Relaxed structures from a DFT study of interstitial O in a stack of amorphous HfO2 between TiN(001) electrodes

They can include metastable forms and reference structures, such as a clean host or a free molecule. Learned potentials proposed many of the starting structures, and made any amorphous part.

A periodic cell (Hf53N65O107Ti65), relaxed in r2SCAN:
290
Lattice="10.79 0 0 0 10.79 0 -0.3902 -0.1193 27.2244" pbc="T T T"
Ti 2.394 0.726 0.046
Ti 1.616 4.899 0.046
Ti 5.697 5.709 0.021
N 7.771 6.138 0.048
N 1.144 6.928 0.026
Ti 3.234 7.33 0.047
N 9.424 8.633 -0.001
N 0.319 0.303 0.061
N 4.473 1.152 0.053
Ti 6.526 1.672 0.071
N 8.622 1.979 0.064
Ti 10.696 2.298 0.09
Ti 8.15 4.058 0.059
Ti 9.851 6.543 0.082
Ti 7.321 8.13 0.067
Ti 0.742 9.034 0.1
Ti 4.869 9.875 0.081
Ti 9.067 10.76 0.111
N 2.395 0.725 2.133
Ti 4.47 1.139 2.127
N 6.537 1.567 2.138
Ti 8.615 1.978 2.149
N 10.696 2.381 2.127
Ti 1.994 2.791 2.102
N 4.05 3.221 2.083
Ti 6.116 3.624 2.088
N 8.194 4.051 2.126
Ti 10.286 4.465 2.087
N 1.567 4.866 2.106
Ti 3.619 5.298 2.074
N 5.703 5.707 2.086
Ti 7.777 6.126 2.139
N 9.858 6.534 2.139
Ti 1.149 6.933 2.137
N 3.224 7.361 2.11
Ti 5.306 7.785 2.126
N 7.366 8.202 2.122
Ti 9.441 8.6 2.08
Ti 2.812 9.436 2.058
N 4.876 9.859 2.142
Ti 6.938 10.297 2.074
Ti 0.319 0.319 2.162
N 0.734 9.023 2.154
N 9.033 10.695 2.151
N 4.462 1.143 4.248
N 8.615 1.966 4.247
Ti 10.689 2.381 4.219
N 1.974 2.798 4.226
Ti 4.045 3.222 4.209
N 6.12 3.63 4.21
Ti 8.197 4.042 4.226
N 10.277 4.457 4.222
Ti 1.574 4.868 4.206
N 3.632 5.286 4.216
Ti 5.695 5.705 4.215
N 7.788 6.12 4.233
N 1.147 6.947 4.225
Ti 3.217 7.373 4.22
N 5.299 7.78 4.213
Ti 7.381 8.21 4.239
N 9.448 8.61 4.244
Ti 0.731 9.035 4.243
N 2.808 9.442 4.238
Ti 4.88 9.85 4.243
N 6.955 10.27 4.239
N 0.316 0.31 4.267
Ti 2.394 0.714 4.263
Ti 6.54 1.543 4.253
Ti 9.865 6.538 4.252
Ti 9.028 10.678 4.273
N 6.54 1.544 6.348
Ti 8.607 1.969 6.349
Ti 1.954 2.792 6.347
N 4.041 3.21 6.326
Ti 6.121 3.613 6.321
N 8.201 4.031 6.331
Ti 10.291 4.455 6.335
N 5.713 5.699 6.297
Ti 7.796 6.104 6.339
Ti 1.127 6.95 6.308
N 3.224 7.363 6.309
Ti 5.321 7.787 6.298
N 7.388 8.191 6.34
N 4.882 9.859 6.349
Ti 0.31 0.323 6.375
N 2.377 0.74 6.364
Ti 4.45 1.162 6.391
N 10.68 2.382 6.38
N 1.558 4.872 6.362
Ti 3.641 5.261 6.371
N 9.868 6.524 6.352
Ti 9.467 8.598 6.389
N 0.73 9.031 6.351
Ti 2.797 9.459 6.414
Ti 6.957 10.258 6.392
N 9.029 10.678 6.39
Ti 5.717 5.726 8.349
Ti 3.229 7.339 8.284
Ti 2.318 0.774 8.425
Ti 6.554 1.532 8.402
Ti 4.043 3.282 8.393
N 6.118 3.613 8.376
Ti 8.194 3.96 8.387
N 10.28 4.449 8.434
Ti 9.951 6.492 8.422
N 1.16 6.962 8.413
N 5.308 7.781 8.399
Ti 7.383 8.208 8.395
Ti 0.717 8.992 8.4
Ti 4.931 9.787 8.395
N 4.437 1.166 8.54
N 8.578 1.944 8.507
Ti 10.662 2.437 8.534
N 1.948 2.815 8.457
Ti 1.515 4.869 8.496
N 3.635 5.322 8.509
N 7.806 6.089 8.473
N 2.824 9.411 8.541
Ti 9.022 10.692 8.467
N 0.309 0.325 8.557
N 9.489 8.592 8.56
N 6.955 10.225 8.587
O 8.172 4.011 10.448
O 5.737 5.744 10.394
O 10.363 2.27 10.518
O 7.631 8.11 10.471
O 0.749 9.221 10.526
O 2.421 0.57 10.623
O 6.522 1.3 10.567
O 1.672 5.174 10.557
Hf 7.695 5.944 10.624
O 9.822 6.462 10.582
O 4.791 10.034 10.625
Hf 4.43 1.397 10.691
O 4.049 3.335 10.654
Hf 3.77 5.347 10.685
Hf 2.834 9.246 10.666
O 8.996 10.624 10.704
O 3.412 7.374 11.109
Hf 0.293 0.567 11.222
Hf 9.723 8.468 11.152
Hf 6.778 9.854 11.222
Hf 8.292 2.199 11.278
Hf 0.558 5.553 12.168
O 5.697 8.449 12.521
O 8.333 8.969 12.626
O 4.242 5.392 12.745
O 7.623 6.091 12.68
O 10.536 7.385 12.742
O 1.261 1.356 12.814
O 4.16 1.541 12.755
O 9.584 1.555 12.834
O 7.216 3.039 12.778
O 2.634 9.244 12.831
O -0.115 9.895 12.823
O 6.997 0.263 12.892
O 1.838 3.971 13.002
O 10.002 4.322 12.989
Hf 3.974 7.435 13.276
Hf 3.748 3.561 13.542
O 1.913 6.561 13.528
Hf 2.758 0.407 13.762
Hf 7.169 7.759 13.786
Hf 8.944 10.63 13.777
Hf 7.783 4.482 13.91
Hf 0.374 2.859 13.994
Hf 0.895 8.384 14.107
Hf 6.086 0.715 14.71
O 5.47 7.125 14.678
O 4.403 10.29 14.742
O 2.454 2.21 14.795
O 5.03 2.361 15.044
O 7.289 9.416 14.959
O 8.037 1.175 15.147
O 6.349 4.702 15.225
O 2.953 7.873 15.186
O 1.697 10.111 15.181
O 3.523 4.567 15.278
O 8.221 6.58 15.343
O 9.021 3.89 15.382
O 9.798 9.637 15.39
O 0.618 4.63 15.497
O -0.076 1.576 15.574
Hf 2.105 5.951 15.735
O 0.308 7.15 15.707
Hf 9.767 5.581 16.397
Hf 6.243 6.279 16.44
Hf 3.618 2.711 16.498
Hf 3.74 9.423 16.47
Hf 8.969 2.317 16.649
Hf 0.365 10.636 16.65
O 6.213 0.05 16.702
Hf 8.014 9.669 16.843
O 3.268 0.709 17.043
O 4.87 7.88 17.133
O 9.264 0.46 17.453
O 2.549 4.218 17.589
O 7.297 2.459 17.686
O 7.719 5.298 17.729
O 2.181 6.634 17.716
O 1.998 2.892 17.831
O 10.096 3.582 17.821
O 7.332 7.883 17.771
O 1.997 9.35 17.767
O 5.026 5.368 17.88
O 4.886 2.611 18.044
O 10.112 9.118 17.951
O 10.138 6.468 18.269
O 0.831 0.849 18.35
O 4.536 9.972 18.498
Hf 5.964 0.903 18.637
Hf 6.356 3.946 18.698
Hf 0.818 7.886 18.677
O 7.486 10.343 18.834
Hf 2.754 0.222 19.01
Hf 5.595 8.249 19.045
Hf 3.269 5.533 19.129
Hf 0.453 2.719 19.252
Hf 8.408 6.499 19.434
Hf 9.469 10.344 19.538
O 9.599 1.546 19.916
O 3.989 7.236 20.017
O 6.774 2.17 20.094
O 6.478 6.707 20.1
O 4.402 1.116 20.205
O 2.05 4.21 20.237
O 4.677 4.346 20.245
O 8.597 8.48 20.206
O 0.522 9.616 20.23
O 7.626 4.583 20.254
O 1.46 6.814 20.335
O 1.869 1.536 20.483
O 10.293 3.722 20.726
O 5.953 9.442 20.676
O 3.011 9.732 20.765
Hf 8.427 2.831 20.985
O 9.556 6.244 21.171
Hf 3.446 2.837 21.447
Hf 0.596 5.208 21.572
Hf 5.777 5.459 21.683
Hf 2.829 7.679 21.822
Hf 1.385 10.679 21.767
Hf 7.641 9.094 21.892
Hf 4.681 10.511 21.859
O 9.079 10.594 21.859
O 3.288 1.043 22.605
O 4.964 3.538 22.673
O 4.169 6.208 22.687
O 6.671 7.25 22.675
O 2.134 3.636 22.839
O 4.305 8.716 22.797
O 8.329 2.312 22.871
O 7.153 4.776 22.937
O 1.718 6.287 22.882
O 1.743 9.116 22.947
O 0.548 1.176 23.046
Hf 8.631 6.192 23.015
O 6.425 10.423 22.988
O 10.101 4.767 23.137
O 9.016 8.195 23.1
Hf 9.437 0.962 23.623
Hf 2.947 5.258 24.339
Hf 5.178 7.57 24.332
Hf 1.727 2.372 24.572
Hf 5.93 3.589 24.578
O 3.588 3.304 25.041
O 5.14 5.553 24.979
O 9.254 6.375 25.034
O 3.095 7.272 25.006
Hf 2.321 9.297 24.996
O 8.563 10.508 24.984
O 6.09 1.626 25.084
O 10.371 2.291 25.053
Hf 9.829 4.297 25.114
O 1.192 4.53 25.143
O 6.943 8.297 25.127
Hf 9.204 8.454 25.122
O 4.541 9.554 25.145
Hf 6.391 10.462 25.087
O 2.121 0.521 25.181
O 7.842 3.894 25.234
O 0.333 8.942 25.215
N 1.6 2.641 27.09
N 5.717 3.558 27.059
N 3.236 5.179 27.145
N 2.425 9.3 27.147
Ti 3.663 3.09 27.203
N 9.894 4.328 27.211
N 4.917 7.654 27.19
N 6.56 10.209 27.196

A periodic cell (Hf53N65O107Ti65), relaxed in r2SCAN:
290
Lattice="10.79 0 0 0 10.79 0 -0.3902 -0.1193 27.2244" pbc="T T T"
Ti 2.418 0.728 0.038
Ti 8.171 4.062 0.043
Ti 1.64 4.899 0.041
Ti 5.717 5.712 0.018
N 1.165 6.931 0.032
Ti 3.256 7.331 0.045
N 0.337 0.31 0.062
N 4.493 1.159 0.064
Ti 6.544 1.678 0.066
N 8.642 1.986 0.062
Ti 10.725 2.309 0.085
N 7.787 6.145 0.05
Ti 9.868 6.543 0.084
Ti 7.33 8.139 0.06
Ti 0.767 9.039 0.098
Ti 4.88 9.874 0.079
Ti 9.083 10.768 0.105
N 2.412 0.729 2.131
Ti 4.487 1.146 2.135
N 6.554 1.575 2.137
Ti 8.632 1.984 2.147
N 10.716 2.387 2.123
Ti 2.017 2.796 2.113
N 4.069 3.226 2.087
Ti 6.133 3.632 2.095
N 8.212 4.058 2.121
Ti 10.302 4.473 2.088
N 1.585 4.871 2.107
Ti 3.636 5.302 2.092
N 5.722 5.713 2.09
Ti 7.796 6.133 2.14
N 9.875 6.54 2.138
Ti 1.166 6.94 2.139
N 3.241 7.366 2.112
Ti 5.321 7.789 2.132
N 7.381 8.208 2.119
Ti 9.454 8.606 2.083
Ti 2.831 9.439 2.069
N 4.893 9.864 2.141
Ti 6.955 10.305 2.077
N 9.048 10.701 2.146
Ti 0.336 0.323 2.162
N 0.75 9.028 2.152
N 4.477 1.148 4.25
N 8.63 1.974 4.249
Ti 10.703 2.388 4.214
N 1.989 2.807 4.227
Ti 4.062 3.227 4.227
N 6.136 3.637 4.214
Ti 8.215 4.05 4.231
N 10.293 4.464 4.224
Ti 1.585 4.875 4.215
N 3.648 5.295 4.22
Ti 5.716 5.711 4.222
N 7.803 6.128 4.233
Ti 9.877 6.547 4.249
N 1.163 6.955 4.232
Ti 3.233 7.38 4.228
N 5.312 7.788 4.221
Ti 7.395 8.216 4.239
N 9.462 8.618 4.245
Ti 0.747 9.04 4.242
N 2.822 9.448 4.242
Ti 4.891 9.86 4.249
N 6.969 10.279 4.241
N 0.33 0.318 4.262
Ti 2.408 0.723 4.266
Ti 6.556 1.553 4.253
Ti 9.042 10.686 4.266
Ti 1.962 2.803 6.339
N 4.054 3.221 6.333
Ti 6.138 3.618 6.32
N 8.216 4.041 6.334
Ti 10.303 4.461 6.335
N 5.726 5.71 6.303
Ti 7.808 6.117 6.34
Ti 1.151 6.959 6.321
N 3.236 7.375 6.332
Ti 5.319 7.799 6.31
N 7.397 8.201 6.346
Ti 0.319 0.331 6.362
N 2.392 0.74 6.373
Ti 4.466 1.162 6.381
N 6.551 1.551 6.358
Ti 8.622 1.973 6.354
N 10.692 2.39 6.381
N 1.571 4.882 6.364
Ti 3.65 5.291 6.366
N 9.883 6.536 6.356
Ti 9.481 8.614 6.387
N 0.744 9.039 6.358
Ti 2.81 9.449 6.417
N 4.892 9.866 6.359
Ti 6.971 10.268 6.387
N 9.041 10.687 6.394
Ti 2.33 0.785 8.43
Ti 6.545 1.538 8.425
N 1.956 2.818 8.447
Ti 4.063 3.259 8.39
N 6.133 3.62 8.368
Ti 8.217 3.973 8.393
N 10.294 4.453 8.426
Ti 5.738 5.728 8.351
Ti 9.955 6.516 8.435
N 1.163 6.974 8.414
Ti 3.241 7.362 8.379
N 5.326 7.797 8.394
Ti 7.389 8.225 8.407
Ti 0.729 9.024 8.414
Ti 4.927 9.818 8.404
N 0.317 0.332 8.489
N 8.588 1.954 8.532
Ti 1.514 4.867 8.501
N 3.652 5.31 8.485
N 7.817 6.101 8.473
Ti 9.033 10.702 8.488
N 4.443 1.179 8.563
Ti -0.102 2.421 8.567
N 9.497 8.612 8.553
N 2.826 9.438 8.551
N 6.959 10.239 8.563
O 8.216 4.029 10.428
O 5.75 5.731 10.375
O 10.436 2.24 10.531
O 1.668 5.135 10.511
O 9.826 6.494 10.549
O 7.63 8.123 10.471
O 0.749 9.281 10.541
O 2.407 0.62 10.626
O 6.515 1.299 10.577
O 4.074 3.326 10.553
Hf 7.702 5.957 10.641
O 4.782 10.059 10.639
Hf 3.764 5.342 10.654
O 3.366 7.366 10.693
Hf 2.835 9.271 10.747
O 8.959 10.645 10.706
Hf 4.402 1.408 10.814
Hf 8.334 2.186 11.225
Hf 9.713 8.518 11.174
Hf 6.761 9.867 11.269
Hf 0.386 0.604 11.429
Hf 0.54 5.559 12.125
O 5.668 8.388 12.508
O 8.292 8.993 12.637
O 7.248 3.024 12.709
O 4.229 5.419 12.687
O 7.599 6.081 12.683
O 10.455 7.363 12.737
O 9.611 1.548 12.814
O 3.992 1.633 12.789
O 2.68 9.065 12.799
O -0.162 9.863 12.816
O 6.905 0.243 12.944
O 1.797 3.982 12.947
O 9.964 4.353 12.963
O 1.32 1.275 13.066
Hf 3.967 7.411 13.35
O 1.922 6.572 13.362
Hf 3.682 3.66 13.627
Hf 7.157 7.754 13.798
Hf 8.904 10.657 13.802
Hf 7.806 4.438 13.873
Hf 0.943 8.319 14.022
Hf 0.341 2.947 14.065
Hf 2.841 0.705 14.332
O 5.477 7.115 14.713
Hf 6.066 0.658 14.833
O 4.41 10.16 14.806
O 2.288 2.568 14.946
O 7.248 9.426 14.976
O 8.009 1.274 15.094
O 4.717 2.142 15.1
O 1.632 9.982 15.117
O 6.373 4.639 15.199
O 2.944 7.755 15.198
O 3.629 4.719 15.286
O 8.204 6.602 15.335
O 9.06 3.889 15.367
O 0.588 4.675 15.438
O 9.725 9.667 15.395
O -0.06 1.549 15.588
O 0.317 7.152 15.686
Hf 2.115 5.899 15.925
Hf 9.756 5.651 16.335
Hf 6.206 6.218 16.447
Hf 3.589 9.3 16.484
Hf 0.349 10.598 16.638
O 2.932 0.679 16.655
Hf 8.993 2.318 16.663
Hf 3.406 2.799 16.75
O 6.321 0.089 16.773
Hf 8.02 9.604 16.858
O 4.822 7.859 17.169
O 9.222 0.443 17.405
O 2.441 4.484 17.464
O 7.704 5.272 17.713
O 7.411 2.462 17.813
O 10.275 3.441 17.785
O 2.197 6.846 17.781
O 7.279 7.854 17.781
O 1.906 9.401 17.779
O 4.992 2.515 17.933
O 5.018 5.3 17.853
O 10.029 9.071 17.88
O 10.1 6.434 18.245
O 4.452 10.092 18.408
O 0.609 0.64 18.527
O 2.476 2.295 18.515
Hf 6.007 0.887 18.716
Hf 6.345 3.926 18.703
Hf 0.741 7.894 18.706
O 7.522 10.335 18.887
Hf 2.695 0.339 18.993
Hf 3.179 5.473 19.049
Hf 5.511 8.262 19.067
Hf 0.546 2.652 19.272
Hf 8.36 6.511 19.412
Hf 9.498 10.393 19.445
O 9.565 1.55 19.97
O 3.935 7.252 20
O 6.414 6.712 20.054
O 6.741 2.188 20.17
O 4.656 4.334 20.216
O 8.546 8.463 20.197
O 0.363 9.368 20.229
O 4.366 1.137 20.262
O 2.035 4.194 20.285
O 7.589 4.612 20.261
O 1.423 6.763 20.338
O 1.743 1.401 20.709
O 10.302 3.734 20.674
O 5.889 9.5 20.66
O 2.883 9.784 20.82
Hf 8.439 2.867 20.99
O 9.521 6.241 21.165
Hf 3.44 2.807 21.42
Hf 0.589 5.198 21.547
Hf 5.752 5.45 21.642
Hf 1.104 10.511 21.718
Hf 2.812 7.666 21.782
Hf 7.65 9.117 21.856
O 9.263 10.539 21.933
Hf 4.597 10.555 21.893
O 6.671 7.285 22.63
O 4.929 3.639 22.673
O 4.185 6.254 22.68
O 3.481 1.205 22.77
O 2.121 3.636 22.848
O 4.232 8.748 22.832
O 8.364 2.299 22.866
O 7.133 4.792 22.939
O 1.73 6.271 22.873
Hf 8.62 6.199 22.992
O 1.677 9.063 22.962
O 6.424 10.423 22.98
O 0.597 1.079 23.132
O 10.079 4.759 23.125
O 8.991 8.2 23.105
Hf 9.472 0.968 23.661
Hf 2.964 5.24 24.281
Hf 5.184 7.577 24.295
Hf 1.798 2.325 24.497
Hf 5.945 3.615 24.535
Hf 2.339 9.278 24.944
O 5.158 5.561 24.982
O 9.283 6.383 25.031
O 3.108 7.259 25.02
O 8.569 10.51 25.007
O 6.117 1.645 25.093
O 10.428 2.307 25.061
O 3.621 3.308 25.055
Hf 9.871 4.304 25.093
O 6.95 8.293 25.129
Hf 9.214 8.454 25.11
Hf 6.398 10.477 25.058
O 2.175 0.497 25.21
O 7.868 3.907 25.232
O 1.226 4.535 25.152
O 0.345 8.947 25.234
O 4.56 9.55 25.162
N 1.626 2.646 27.13
N 5.738 3.563 27.078
N 2.443 9.297 27.139
Ti 3.68 3.099 27.195
N 9.916 4.335 27.208
N 3.258 5.181 27.179
N 4.932 7.657 27.21
N 9.053 8.515 27.219
N 6.575 10.216 27.188

A periodic cell (Hf53N65O106Ti65), relaxed in r2SCAN:
289
Lattice="10.79 0 0 0 10.79 0 -0.3902 -0.1193 27.2244" pbc="T T T"
Ti 2.41 0.706 0.044
Ti 1.624 4.89 0.047
Ti 5.705 5.698 0.022
N 1.156 6.918 0.033
Ti 3.247 7.324 0.045
N 9.438 8.623 -0.001
N 0.33 0.295 0.064
N 4.485 1.143 0.063
Ti 6.541 1.657 0.067
N 8.636 1.971 0.068
Ti 10.714 2.292 0.092
Ti 8.166 4.049 0.059
N 7.778 6.131 0.057
Ti 9.86 6.53 0.082
Ti 7.322 8.122 0.062
Ti 0.769 9.025 0.101
Ti 4.868 9.861 0.074
Ti 9.079 10.756 0.108
N 2.408 0.72 2.134
Ti 4.482 1.137 2.135
N 6.549 1.564 2.139
N 10.71 2.378 2.126
Ti 2.013 2.787 2.114
N 4.063 3.216 2.092
Ti 6.125 3.622 2.098
N 8.207 4.048 2.129
Ti 10.297 4.464 2.092
N 1.578 4.862 2.109
Ti 3.63 5.291 2.092
N 5.715 5.703 2.094
Ti 7.79 6.125 2.145
N 9.87 6.531 2.141
Ti 1.161 6.931 2.142
N 3.235 7.357 2.111
Ti 5.316 7.779 2.133
N 7.376 8.199 2.122
Ti 9.449 8.597 2.086
Ti 2.827 9.431 2.072
N 4.889 9.855 2.14
Ti 6.951 10.293 2.079
N 9.044 10.691 2.148
Ti 0.331 0.313 2.164
Ti 8.626 1.973 2.152
N 0.747 9.018 2.153
Ti 10.702 2.384 4.218
N 1.988 2.802 4.23
Ti 4.061 3.221 4.229
N 6.135 3.632 4.219
Ti 8.214 4.046 4.234
N 10.291 4.459 4.228
Ti 1.583 4.871 4.215
N 3.646 5.29 4.221
Ti 5.714 5.706 4.225
N 7.802 6.123 4.238
N 1.161 6.951 4.233
Ti 3.232 7.377 4.228
N 5.311 7.784 4.222
Ti 7.393 8.211 4.24
N 9.46 8.614 4.248
Ti 0.746 9.036 4.243
N 2.821 9.444 4.243
N 6.968 10.275 4.242
N 0.329 0.314 4.264
Ti 2.408 0.719 4.267
N 4.476 1.144 4.254
Ti 6.553 1.549 4.256
N 8.628 1.97 4.255
Ti 9.875 6.543 4.252
Ti 4.889 9.857 4.251
Ti 9.041 10.682 4.268
Ti 1.966 2.804 6.344
N 4.056 3.222 6.34
Ti 6.14 3.618 6.328
N 8.218 4.041 6.341
Ti 10.305 4.462 6.338
N 5.729 5.71 6.304
Ti 7.811 6.117 6.344
Ti 1.153 6.961 6.321
N 3.239 7.377 6.329
Ti 5.322 7.8 6.311
Ti 0.321 0.332 6.364
N 2.394 0.742 6.376
Ti 4.47 1.163 6.392
N 6.553 1.552 6.364
Ti 8.623 1.974 6.361
N 10.695 2.392 6.384
N 1.573 4.883 6.365
Ti 3.653 5.293 6.369
N 9.885 6.538 6.359
N 7.399 8.202 6.351
Ti 9.483 8.616 6.39
N 0.745 9.041 6.36
Ti 2.812 9.452 6.417
N 4.895 9.868 6.362
Ti 6.973 10.27 6.387
N 9.043 10.688 6.397
Ti 2.335 0.791 8.434
Ti 6.551 1.539 8.433
Ti 4.064 3.264 8.393
N 6.137 3.625 8.38
Ti 8.225 3.979 8.403
N 10.3 4.458 8.429
Ti 5.753 5.736 8.351
Ti 9.959 6.524 8.436
N 1.167 6.983 8.411
Ti 3.243 7.376 8.379
N 5.333 7.803 8.393
Ti 7.391 8.234 8.414
Ti 0.734 9.034 8.417
Ti 4.935 9.823 8.409
N 0.321 0.336 8.481
N 8.593 1.958 8.548
N 1.963 2.824 8.457
Ti 1.516 4.871 8.499
N 3.66 5.316 8.472
N 7.826 6.107 8.481
Ti 9.037 10.704 8.492
N 4.448 1.187 8.578
Ti -0.093 2.421 8.566
N 9.502 8.619 8.56
N 2.83 9.451 8.55
N 6.965 10.246 8.556
O 8.237 4.04 10.437
O 5.768 5.746 10.372
O 10.457 2.239 10.539
O 1.676 5.159 10.5
O 7.635 8.137 10.485
O 2.417 0.636 10.644
O 6.526 1.294 10.597
Hf 3.774 5.38 10.62
O 9.838 6.509 10.555
O 3.367 7.39 10.639
O 0.754 9.307 10.551
O 4.071 3.351 10.656
Hf 7.714 5.968 10.651
Hf 2.84 9.289 10.75
O 4.796 10.059 10.659
O 8.956 10.648 10.719
Hf 4.417 1.414 10.814
Hf 8.364 2.176 11.213
Hf 9.719 8.54 11.174
Hf 6.772 9.871 11.314
Hf 0.415 0.633 11.482
Hf 0.554 5.597 12.109
O 4.265 5.482 12.643
O 5.702 8.391 12.552
O 7.299 3.032 12.7
O 7.645 6.101 12.705
O 10.484 7.395 12.729
O 8.318 8.994 12.665
O 9.627 1.546 12.819
O 4.007 1.635 12.8
O 2.71 9.047 12.788
O -0.132 9.883 12.844
O 1.815 4.001 12.903
O 6.923 0.241 12.992
O 10.009 4.389 12.999
O 1.352 1.321 13.118
O 1.94 6.582 13.356
Hf 3.999 7.429 13.364
Hf 3.695 3.681 13.459
Hf 8.944 10.652 13.843
Hf 7.875 4.437 13.854
Hf 7.199 7.755 13.859
Hf 0.965 8.343 14.029
Hf 0.388 2.989 14.111
Hf 2.882 0.77 14.392
O 5.5 7.161 14.775
O 4.434 10.2 14.843
Hf 6.116 0.651 14.878
O 2.402 2.668 14.959
O 7.336 9.426 15.011
O 8.054 1.29 15.121
O 4.868 2.223 15.07
O 3.689 4.824 15.133
O 1.669 10.029 15.096
O 6.411 4.626 15.16
O 2.937 7.795 15.182
O 9.117 3.904 15.366
O 8.191 6.579 15.433
O 0.699 4.636 15.511
O 9.784 9.71 15.455
O -0.027 1.605 15.597
O 0.288 7.135 15.651
Hf 2.153 5.952 15.886
Hf 9.838 5.629 16.385
Hf 6.192 6.123 16.44
Hf 3.693 3.224 16.546
Hf 3.555 9.308 16.495
O 2.929 0.72 16.628
Hf 9.004 2.318 16.664
Hf 0.439 10.649 16.693
O 6.395 0.016 16.807
Hf 8.094 9.565 16.931
O 4.566 7.606 17.254
O 9.344 0.516 17.489
O 4.926 4.803 17.616
O 1.845 9.204 17.628
O 7.3 2.404 17.709
O 10.203 3.622 17.766
O 7.543 5.223 17.814
O 7.125 7.864 17.8
O 1.818 6.43 17.883
O 4.787 2.159 18.019
O 10.033 9.144 17.977
O 2.494 3.067 18.268
O 9.942 6.516 18.269
O 0.933 0.952 18.357
O 4.415 10.072 18.351
Hf 3.023 0.966 18.692
Hf 6.091 0.718 18.762
Hf 6.32 3.766 18.762
Hf 3.113 5.177 18.838
Hf 0.677 7.933 18.758
O 7.648 10.309 18.887
Hf 5.218 8.152 19.093
Hf 0.54 2.855 19.247
Hf 8.223 6.527 19.414
Hf 9.52 10.452 19.587
O 3.707 7.033 19.934
O 9.723 1.625 19.991
O 6.249 6.678 20.046
O 6.864 2.086 20.131
O 4.617 4.196 20.21
O 8.596 8.431 20.189
O 0.475 9.649 20.244
O 4.478 1.119 20.305
O 1.855 4.376 20.294
O 7.452 4.555 20.32
O 1.95 1.63 20.491
O 5.921 9.491 20.536
O 10.196 3.877 20.609
O 1.089 7.079 20.559
O 3.069 9.625 20.794
Hf 8.471 2.871 21.021
O 9.275 6.229 21.222
Hf 3.463 2.8 21.51
Hf 0.414 5.381 21.525
Hf 5.716 5.356 21.647
Hf 1.502 10.662 21.631
Hf 2.768 7.604 21.786
Hf 7.623 9.056 21.809
Hf 4.649 10.45 21.85
O 8.986 10.603 21.811
O 3.322 0.998 22.641
O 6.626 7.217 22.62
O 4.989 3.486 22.698
O 4.147 6.14 22.682
O 4.269 8.639 22.81
O 8.428 2.329 22.9
O 2.201 3.558 22.912
O 1.695 6.202 22.894
O 1.713 9.113 22.934
O 0.592 1.084 23.009
O 7.067 4.756 23.005
O 6.399 10.33 22.98
O 10.029 4.791 23.136
Hf 8.505 6.196 23.083
O 8.947 8.209 23.118
Hf 9.488 0.898 23.572
Hf 2.938 5.219 24.313
Hf 5.169 7.537 24.303
Hf 1.741 2.321 24.546
Hf 5.936 3.583 24.587
Hf 2.328 9.272 24.913
O 10.408 2.263 25.033
O 5.131 5.533 25.003
O 3.087 7.247 25.013
O 8.576 10.5 24.979
O 6.111 1.603 25.092
O 3.606 3.275 25.084
Hf 9.849 4.266 25.087
O 9.269 6.373 25.072
O 6.942 8.254 25.131
Hf 9.217 8.451 25.118
O 4.548 9.533 25.147
Hf 6.402 10.438 25.052
O 2.143 0.486 25.201
O 1.194 4.499 25.157
O 0.346 8.925 25.226
O 7.856 3.891 25.253
N 1.613 2.628 27.123
N 5.731 3.545 27.077
N 2.437 9.286 27.135
Ti 3.671 3.079 27.196
N 9.907 4.319 27.205
N 3.243 5.168 27.174
N 4.924 7.643 27.208
N 6.57 10.198 27.183
